Relaxed crystal structures

TeClF3 (P41), relaxed in r2SCAN+rVV10:
{"group": "P4_1", "cell": {"a": 6.579, "c": 9.992}, "sites": [["Te", "4a", 0.2198, 0.2941, 0], ["Cl", "4a", 0.1872, 0.6234, 0.0902], ["F", "4a", 0.0179, 0.8161, 0.6282], ["F", "4a", 0.007, 0.6454, 0.3962], ["F", "4a", 0.3711, 0.395, 0.8489]]}

TeF6 (Pnma), relaxed in r2SCAN+rVV10:
{"group": "Pnma", "cell": {"a": 9.298, "b": 8.451, "c": 4.897}, "sites": [["Te", "4c", 0.1268, 0.25, 0.0902], ["F", "4c", 0.0084, 0.25, 0.7903], ["F", "4c", 0.2445, 0.25, 0.3916], ["F", "8d", 0.0152, 0.0964, 0.2496], ["F", "8d", 0.239, 0.0967, 0.9325]]}

TeF4 (P41), relaxed in r2SCAN+rVV10:
{"group": "P4_1", "cell": {"a": 6.559, "c": 9.648}, "sites": [["Te", "4a", 0.2734, 0.2554, 0], ["F", "4a", 0.2238, -0.0603, 0.9094], ["F", "4a", 0.033, 0.2848, 0.9004], ["F", "4a", 0.3978, 0.3389, 0.8285], ["F", "4a", 0.2519, 0.5365, 0.0391]]}

TeF2 (Pnn2), relaxed in r2SCAN+rVV10:
{"group": "Pnn2", "cell": {"a": 3.127, "b": 8.444, "c": 3.924}, "sites": [["Te", "2a", 0, 0, 0], ["F", "4c", 0.2005, 0.1277, 0.3992]]}
